Relaxed structures: InAs0.4375P0.5625/In0.9375Al0.0625P on InP(001)

Each layer is strained to the substrate's lattice, and an alloy is one quasirandom cell.

A superlattice of the two layers (AlAs9In47P39), relaxed in r2SCAN:
96
Lattice="8.3226 0 0 0 8.3226 0 0 0 35.6758" pbc="T T T"
In 8.291 0.006 0.779
In 0.009 4.156 0.819
In 4.153 4.169 0.801
In 4.191 8.315 0.76
P 2.088 4.17 2.303
P 6.235 4.167 2.272
As 2.088 8.316 2.304
P 6.234 8.317 2.272
In 6.206 2.082 3.733
In 2.121 2.122 3.809
In 2.081 6.202 3.839
In 6.24 6.241 3.761
P 4.19 2.087 5.284
As 8.298 2.085 5.299
P 4.187 6.236 5.276
P 8.295 6.235 5.276
In 4.21 4.164 6.76
In 8.271 4.212 6.813
In 4.204 8.32 6.751
In 8.277 8.27 6.805
As 2.096 4.178 8.304
P 6.223 4.178 8.308
As 2.096 8.305 8.304
P 6.223 8.306 8.308
In 6.238 2.086 9.759
In 6.195 6.236 9.809
In 2.08 2.08 9.852
In 2.13 6.242 9.901
As 4.19 2.09 11.381
As 8.291 2.092 11.379
P 4.192 6.231 11.377
As 8.296 6.233 11.375
In 4.175 4.21 12.921
In 4.213 8.273 12.882
In 8.267 8.321 12.933
In 8.312 4.165 12.971
P 2.099 4.182 14.411
P 6.225 4.18 14.437
As 2.096 8.306 14.412
P 6.222 8.303 14.44
In 2.138 2.124 15.905
In 6.187 2.082 15.882
In 6.239 6.239 15.944
In 2.082 6.203 15.963
P 4.167 2.089 17.426
As 8.318 2.087 17.395
P 4.164 6.234 17.432
P 8.319 6.233 17.428
In 4.156 0.001 18.896
In 4.166 4.16 18.912
In 8.318 4.19 18.94
In 0.006 8.292 18.924
P 2.089 0.007 20.394
P 2.088 4.154 20.397
P 6.235 4.162 20.395
P 6.235 8.322 20.375
In 2.082 2.08 21.889
In 6.242 2.076 21.856
In 2.089 6.242 21.855
In 6.234 6.247 21.851
P 4.165 6.243 23.323
P 8.32 6.243 23.309
P 4.182 2.079 23.355
P 8.303 2.079 23.353
In 4.187 4.179 24.809
In 8.298 4.182 24.803
In 4.186 8.305 24.811
In 8.299 8.302 24.805
P 2.08 0 26.234
P 2.08 4.161 26.234
P 6.244 4.266 26.33
P 6.244 8.218 26.33
In 2.081 2.08 27.692
In 6.243 2.08 27.691
In 2.081 6.243 27.692
Al 6.243 6.242 27.691
P 0 2.079 29.148
P 4.267 6.244 29.053
P 8.218 6.244 29.053
P 4.162 2.079 29.151
In 4.179 4.187 30.574
In 8.305 4.185 30.571
In 4.184 8.297 30.582
In 8.301 8.299 30.579
P 2.079 4.181 32.026
P 2.079 8.304 32.03
P 6.244 4.164 32.058
P 6.244 8.32 32.08
In 2.081 2.082 33.494
In 6.242 2.092 33.532
In 2.071 6.241 33.524
In 6.252 6.231 33.533
P 0.009 2.092 34.991
P 4.153 2.092 34.99
P 0.001 6.232 35.011
P 4.16 6.231 34.984
